Relaxed point defects in In3Al5O12 (Ia-3d)

Each is one defect in a periodic cell, named by the atoms that it adds and removes. Nearby atoms may have rearranged, and its site needn't be the most stable one. Unless it was free, the lattice is the bulk crystal's, which may come from another functional.

One interstitial Ru atom (Al20In12O48Ru, charge +2), loosely relaxed in r2SCAN:
81
Lattice="5.9167 5.9167 -5.9167 5.9167 5.9167 5.9167 5.9167 -5.9167 -5.9167" pbc="T T T"
O 11.522 0.417 -10.098
Al 10.356 -0.027 -8.858
Al 8.832 2.941 -8.828
O 13.066 2.523 -8.554
O 9.24 1.179 -8.248
Al 11.827 2.969 -7.387
O 8.23 3.29 -7.085
O 7.689 -0.372 -6.526
O 11.219 1.763 -6.271
O 6.345 -4.199 -6.221
O 12.482 4.127 -6.248
Al 8.895 -1.488 -5.916
Al 11.797 -0.001 -5.864
In 8.872 1.471 -5.903
Al 8.885 4.429 -5.927
In 14.772 4.428 -5.886
Al 11.879 5.87 -5.899
O 6.557 1.751 -5.558
O 7.645 5.596 -5.482
O 10.053 -0.348 -5.262
O 13.595 6.258 -5.269
O 8.45 -2.654 -4.676
O 14.155 2.599 -4.709
O 9.493 3.313 -4.721
In 5.604 -2.652 -4.428
Al 5.92 2.938 -4.44
In 11.84 2.945 -4.429
Ru 7.397 7.386 -4.428
O 6.258 -0.597 -4.152
O 12.184 0.628 -4.148
O 11.471 5.291 -4.136
O 8.527 1.19 -3.587
O 15.134 4.731 -3.595
O 9.188 7.141 -3.375
O 4.736 2.33 -3.291
O 7.121 3.538 -3.288
O 13.032 8.228 -3.299
In 4.439 0.043 -3.001
Al 7.409 0.004 -2.95
In 10.356 0.012 -2.97
Al 8.915 2.906 -2.957
Al 14.785 2.987 -2.993
In 13.313 5.912 -2.953
Al 10.354 5.9 -2.931
Al 8.979 8.97 -2.846
O 4.677 -2.315 -2.556
O 10.658 2.303 -2.61
O 13.022 3.567 -2.586
In 7.397 5.593 -2.634
O 2.62 1.193 -2.361
O 8.571 -1.141 -2.329
O 9.269 4.666 -2.3
O 6.261 0.611 -1.766
O 11.493 6.554 -1.772
O 5.524 5.258 -1.708
In 5.97 2.897 -1.47
Al 11.816 2.958 -1.47
In 11.855 8.845 -1.47
O 8.26 2.608 -1.172
O 3.611 3.342 -1.232
O 9.496 8.561 -1.123
O 4.201 -0.402 -0.642
O 10.01 0.296 -0.611
O 7.674 6.246 -0.579
O 11.183 4.191 -0.384
In 3.273 1.47 -0.306
Al 11.732 11.721 -0.095
Al 8.865 1.458 0.011
Al 11.842 5.952 -0.028
Al 8.875 7.398 0.021
In 8.824 4.428 0.062
O 5.328 1.746 0.349
O 11.216 9.999 0.314
O 6.535 4.131 0.351
O 10.059 6.25 0.629
O 9.466 2.609 1.213
Al 5.929 2.947 1.5
O 8.534 4.724 2.348
O 4.785 3.57 2.662
Al 7.386 5.909 2.955
O 6.224 5.287 4.1

One interstitial Ru atom (Al20In12O48Ru, charge +4, atomic moments summing to 1.9 μB), loosely relaxed in r2SCAN:
81
Lattice="5.9167 5.9167 -5.9167 5.9167 5.9167 5.9167 5.9167 -5.9167 -5.9167" pbc="T T T"
O 11.232 0.298 -9.937
O 12.979 2.174 -8.759
Al 10.14 -0.709 -8.632
Ru 11.168 1.456 -8.297
O 9.283 0.9 -8.126
Al 12.41 3.447 -7.54
O 9.654 -2.086 -7.445
O 8.348 3.239 -7.13
O 7.637 -0.339 -6.501
O 11.571 1.905 -6.479
O 6.389 -4.166 -6.128
O 12.548 4.274 -6.051
Al 8.953 -1.379 -5.99
Al 8.924 4.382 -5.923
In 14.794 4.416 -5.898
Al 17.676 5.868 -5.894
In 8.72 1.464 -5.838
O 6.56 1.787 -5.553
O 10.124 -0.182 -5.376
O 7.659 5.491 -5.272
O 13.488 6.49 -5.216
O 8.368 -2.625 -4.886
O 14.112 2.472 -4.721
O 9.523 3.192 -4.745
In 5.995 -2.699 -4.589
Al 5.903 2.947 -4.437
In 11.844 3.005 -4.429
O 6.199 -0.576 -4.164
O 12.236 0.646 -4.148
O 11.443 5.327 -4.127
O 14.866 4.657 -3.812
O 9.232 7.086 -3.598
O 8.573 1.069 -3.489
O 4.689 2.379 -3.304
O 7.107 3.501 -3.267
O 12.997 8.372 -3.274
In 7.506 5.702 -3.056
Al 7.336 -0.004 -2.955
In 10.443 0.067 -2.99
In 4.415 0.193 -2.993
Al 14.671 2.935 -3.024
In 13.237 5.964 -3.033
Al 8.929 2.89 -2.929
Al 10.36 5.928 -2.923
O 4.892 -2.466 -2.583
O 10.664 2.27 -2.621
O 12.977 3.562 -2.586
O 9.275 4.666 -2.394
O 7.976 -1.504 -2.323
O 2.592 1.304 -2.154
O 6.228 0.639 -1.755
O 5.694 5.481 -1.75
O 11.487 6.633 -1.783
Al 11.807 2.918 -1.475
In 11.818 8.909 -1.477
In 6.048 2.839 -1.437
O 8.318 2.618 -1.164
O 9.409 8.554 -1.234
O 9.954 0.259 -0.661
O 7.78 6.176 -0.665
O 4.156 -0.365 -0.62
O 11.187 4.2 -0.434
In 8.933 4.447 -0.039
Al 11.811 5.974 -0.045
Al 8.882 7.376 -0.034
Al 5.881 0.082 0.072
In 2.921 1.385 0.068
Al 8.889 1.494 0.067
Al 6.06 5.916 0.059
O 5.152 1.86 0.324
O 6.539 4.139 0.323
O 11.193 10.02 0.322
O 10.095 6.301 0.608
O 9.528 2.665 1.254
Al 5.859 3.016 1.485
O 8.626 4.86 2.43
O 4.655 3.717 2.613
Al 3 2.909 2.869
Al 8.808 3.113 2.925
Al 7.426 6.004 3.029
O 6.275 5.335 4.172

One interstitial Ru atom (Al20In12O48Ru), loosely relaxed in r2SCAN:
81
Lattice="5.9167 5.9167 -5.9167 5.9167 5.9167 5.9167 5.9167 -5.9167 -5.9167" pbc="T T T"
O 11.502 0.233 -10.095
Ru 10.951 2.093 -9.362
Al 10.322 -0.148 -8.805
O 12.987 2.216 -8.416
O 9.14 1.069 -8.135
Al 11.798 2.996 -7.343
O 8.182 3.321 -7.078
O 7.653 -0.446 -6.483
O 6.625 -4.17 -6.416
O 11.215 1.788 -6.203
O 12.468 4.165 -6.231
Al 9.003 -1.449 -5.992
In 8.86 1.481 -5.89
Al 8.888 4.442 -5.928
In 14.784 4.417 -5.907
Al 11.831 5.923 -5.894
O 6.565 1.782 -5.597
O 10.087 -0.306 -5.285
O 7.703 5.576 -5.34
O 13.593 6.244 -5.284
In 6.444 -2.494 -4.826
O 8.507 -2.585 -4.742
O 14.162 2.581 -4.741
O 9.475 3.302 -4.74
Al 5.92 2.96 -4.459
In 11.827 2.951 -4.446
O 6.283 -0.442 -4.182
O 12.171 0.633 -4.133
O 11.479 5.298 -4.127
O 8.545 1.193 -3.562
O 15.092 4.678 -3.6
O 9.205 7.106 -3.574
O 4.737 2.332 -3.332
O 7.101 3.552 -3.305
O 12.96 8.246 -3.256
In 4.433 0.025 -2.974
In 10.347 -0.01 -2.962
Al 8.871 2.965 -2.966
In 7.396 5.875 -2.954
Al 10.335 5.919 -2.957
In 13.282 5.885 -2.971
Al 7.401 0.048 -2.925
Al 8.887 8.841 -2.917
O 10.614 2.325 -2.651
O 13.013 3.552 -2.661
O 4.583 -2.106 -2.376
O 8.474 -1.216 -2.357
O 2.655 1.166 -2.368
O 9.197 4.728 -2.361
O 11.472 6.582 -1.791
O 6.263 0.644 -1.745
O 5.559 5.22 -1.703
Al 11.807 2.933 -1.558
In 5.932 2.945 -1.47
In 11.798 8.877 -1.48
O 8.277 2.622 -1.172
O 3.592 3.285 -1.241
O 9.458 8.51 -1.185
O 4.156 -0.308 -0.556
O 10.06 0.349 -0.617
O 7.685 6.204 -0.598
O 11.186 4.225 -0.523
Al 11.803 6.006 -0.061
In 2.99 1.451 -0.033
Al 8.853 1.458 0.012
In 8.856 4.424 0.027
Al 5.934 5.921 0.025
Al 8.844 7.371 -0.011
O 11.191 10.006 0.273
O 5.298 1.779 0.361
O 6.522 4.135 0.378
O 10.057 6.258 0.603
O 9.286 2.573 1.283
Al 5.891 2.964 1.502
O 8.468 4.744 2.306
O 4.72 3.592 2.653
Al 8.868 8.838 2.924
Al 8.706 3.051 3.025
Al 7.381 5.942 2.96
O 6.247 5.298 4.125
Al 5.943 5.896 5.87

One interstitial Ru atom (Al20In12O48Ru, charge +1, atomic moments summing to 1 μB), loosely relaxed in r2SCAN:
81
Lattice="5.9167 5.9167 -5.9167 5.9167 5.9167 5.9167 5.9167 -5.9167 -5.9167" pbc="T T T"
O 11.399 0.548 -10.101
Al 10.328 -0.013 -8.856
Al 14.844 3.039 -8.751
O 13.07 2.394 -8.429
O 9.2 1.174 -8.229
Al 11.824 2.954 -7.359
O 8.228 3.279 -7.084
O 7.682 -0.365 -6.515
O 6.39 -4.254 -6.312
O 11.197 1.767 -6.232
O 12.475 4.119 -6.221
Al 17.637 5.819 -5.96
Al 8.878 -1.479 -5.888
Al 5.927 0.002 -5.925
Al 11.798 0.007 -5.859
In 8.864 1.471 -5.895
Al 8.857 4.421 -5.91
In 14.778 4.428 -5.892
Al 11.899 5.856 -5.908
O 6.54 1.755 -5.547
O 7.558 5.444 -5.356
O 10.053 -0.339 -5.259
O 13.61 6.248 -5.277
O 14.163 2.609 -4.724
O 9.484 3.307 -4.712
O 8.324 -2.502 -4.589
In 5.67 -2.826 -4.395
In 11.825 2.947 -4.417
Al 5.92 2.956 -4.432
O 6.251 -0.63 -4.144
O 12.175 0.628 -4.123
O 11.477 5.304 -4.137
O 8.516 1.186 -3.572
O 15.108 4.738 -3.59
O 9.28 7.195 -3.42
O 4.746 2.349 -3.278
O 7.113 3.572 -3.282
O 13.008 8.229 -3.289
In 4.455 -0.02 -3.047
Al 7.401 -0.016 -2.951
Al 8.893 2.939 -2.959
Al 14.793 3 -3.014
In 10.348 0.004 -2.948
Al 10.356 5.914 -2.934
In 13.302 5.91 -2.94
Al 14.744 8.85 -2.913
In 7.364 5.768 -2.701
O 4.688 -2.36 -2.565
O 10.637 2.334 -2.612
O 13.021 3.554 -2.593
O 2.655 1.184 -2.448
O 8.541 -1.154 -2.272
O 9.231 4.716 -2.311
O 6.249 0.591 -1.776
O 11.497 6.522 -1.752
O 5.533 5.3 -1.719
Al 11.819 2.944 -1.472
In 6.016 2.96 -1.485
In 11.833 8.853 -1.462
O 8.262 2.613 -1.176
O 3.622 3.415 -1.246
O 9.531 8.541 -1.129
O 4.215 -0.474 -0.655
O 10.016 0.316 -0.645
O 7.677 6.245 -0.558
In 3.44 1.47 -0.472
O 11.197 4.141 -0.345
Al 8.868 1.459 0.006
In 8.844 4.428 0.042
Al 8.879 7.398 0.017
O 5.416 1.757 0.313
O 11.158 10.012 0.345
O 6.529 4.149 0.362
O 10.061 6.243 0.623
Ru 1.73 1.47 1.24
O 9.444 2.612 1.208
Al 5.917 2.964 1.505
O 8.523 4.708 2.358
O 4.755 3.601 2.648
Al 7.38 5.894 2.968
O 6.238 5.256 4.129

One interstitial Ru atom (Al20In12O48Ru, charge +3, atomic moments summing to 1 μB), relaxed in r2SCAN:
81
Lattice="5.9167 5.9167 -5.9167 5.9167 5.9167 5.9167 5.9167 -5.9167 -5.9167" pbc="T T T"
O 11.584 0.445 -10.059
Al 10.35 -0.018 -8.84
Al 8.829 2.946 -8.822
O 13.028 2.531 -8.601
O 9.24 1.188 -8.244
Al 11.806 2.968 -7.382
O 8.226 3.3 -7.078
O 7.683 -0.37 -6.535
O 11.208 1.755 -6.274
O 12.486 4.121 -6.257
O 6.376 -4.178 -6.168
Al 8.88 -1.492 -5.924
Al 11.781 -0.006 -5.854
In 8.866 1.471 -5.9
Al 8.903 4.426 -5.925
In 14.77 4.432 -5.887
Al 11.882 5.865 -5.903
O 6.552 1.753 -5.568
O 7.68 5.639 -5.488
O 10.04 -0.365 -5.252
O 13.594 6.258 -5.274
O 8.426 -2.702 -4.698
O 14.161 2.608 -4.713
O 9.504 3.315 -4.713
In 5.59 -2.605 -4.426
Al 5.92 2.93 -4.441
In 11.846 2.941 -4.428
Ru 7.391 7.356 -4.39
O 6.269 -0.586 -4.158
O 12.179 0.629 -4.152
O 11.472 5.287 -4.145
O 8.534 1.193 -3.588
O 15.149 4.743 -3.605
O 9.127 7.106 -3.41
O 4.736 2.329 -3.29
O 7.128 3.526 -3.292
O 13.035 8.232 -3.3
In 10.357 0.017 -2.975
In 4.438 0.053 -3.007
Al 8.931 2.895 -2.952
Al 14.788 2.998 -3.002
In 13.313 5.919 -2.961
Al 8.972 -2.844 -2.851
Al 7.411 0.016 -2.949
Al 10.358 5.885 -2.943
O 4.672 -2.304 -2.555
O 10.672 2.292 -2.591
O 13.028 3.574 -2.589
In 7.397 5.517 -2.565
O 2.608 1.2 -2.367
O 8.57 -1.136 -2.333
O 9.282 4.66 -2.295
O 6.261 0.617 -1.766
O 11.476 6.565 -1.786
O 5.512 5.25 -1.701
In 5.97 2.873 -1.464
Al 11.833 2.964 -1.466
In 11.859 8.845 -1.475
O 8.262 2.613 -1.168
O 3.605 3.344 -1.236
O 9.474 8.549 -1.143
O 4.206 -0.401 -0.651
O 10.027 0.306 -0.589
O 7.666 6.251 -0.573
O 11.19 4.195 -0.388
In 3.282 1.469 -0.341
Al 11.743 11.72 -0.112
Al 8.865 1.462 0.015
Al 11.839 5.961 -0.042
Al 8.874 7.398 0.025
In 8.821 4.423 0.084
O 6.534 4.127 0.346
O 11.232 10.013 0.324
O 5.314 1.738 0.36
O 10.058 6.248 0.627
O 9.481 2.6 1.221
Al 5.931 2.945 1.497
O 8.535 4.725 2.342
O 4.772 3.551 2.654
Al 7.385 5.908 2.943
O 6.225 5.292 4.096

One O vacancy (Al20In12O47), relaxed in HSE06:
79
Lattice="5.9109 5.9109 -5.9109 11.8218 11.8218 0 0 -11.8218 11.8218" pbc="T T T"
O 9.217 7.122 -3.593
O 10.649 9.429 -3.266
O 16.51 14.139 -3.283
In 7.398 5.921 -3.023
Al 13.214 11.755 -2.908
O 14.358 12.998 -2.412
O 5.613 5.301 -1.868
O 12.353 11.008 -1.588
In 5.931 2.893 -1.488
In 11.819 8.856 -1.461
O 3.546 3.261 -1.178
O 9.458 8.512 -1.154
O 15.921 11.525 -0.65
O 7.65 6.215 -0.478
Al 5.874 5.839 -0.149
In 2.937 1.487 0.008
In 8.865 4.429 0.023
Al 11.81 5.917 0.016
Al 8.831 7.392 0.045
Al 14.756 10.355 -0.026
Al 11.831 11.803 0.01
O 5.318 1.768 0.326
O 6.475 4.129 0.324
O 12.398 7.707 0.328
O 11.128 10.066 0.413
O 10.037 6.249 0.621
O 1.78 -0.346 0.694
O 9.472 2.616 1.175
O 15.389 9.248 1.178
Al 5.913 2.938 1.488
Al 11.778 8.858 1.492
O 5.575 -0.568 1.76
O 12.145 5.322 1.794
O 8.504 4.714 2.346
O 14.477 7.093 2.312
O 1.166 -2.396 2.623
O 7.106 2.314 2.62
Al 2.954 -2.929 2.946
In 10.312 5.926 2.944
Al 4.425 0.025 2.956
In 7.4 0.016 2.979
Al 8.879 2.927 2.958
Al 13.329 5.914 2.952
O 10.653 3.527 3.294
O 16.564 8.399 3.262
O 3.244 -1.127 3.569
O 9.227 1.158 3.561
O 5.573 0.597 4.145
O 12.173 6.546 4.123
Al 5.931 -2.938 4.445
Al 11.826 2.92 4.457
O 2.368 -3.277 4.723
O 8.328 3.218 4.747
O 16.021 6.275 5.233
O 7.675 -0.311 5.331
O 6.566 -4.15 5.549
O 5.305 -1.781 5.609
O 12.383 4.165 5.551
O 11.306 1.747 5.692
Al 2.996 -4.439 5.878
Al 8.848 -1.484 5.894
In 8.862 1.479 5.946
In 14.803 4.444 5.885
Al 11.831 5.933 5.881
O 10.074 -0.339 6.413
O 1.811 -5.591 6.476
O 8.235 -2.593 7.109
O 14.079 2.632 7.103
In 5.915 -2.954 7.401
In 11.782 3.126 7.402
O 5.559 -5.25 7.648
O 3.276 -7.101 8.249
Al 4.43 -5.918 8.805
In 10.463 0.038 8.778
Al 8.874 -2.945 8.883
Al 14.738 2.952 8.864
O 1.189 -8.181 9.234
O 7.103 -3.61 9.23
O 8.551 -1.178 9.486
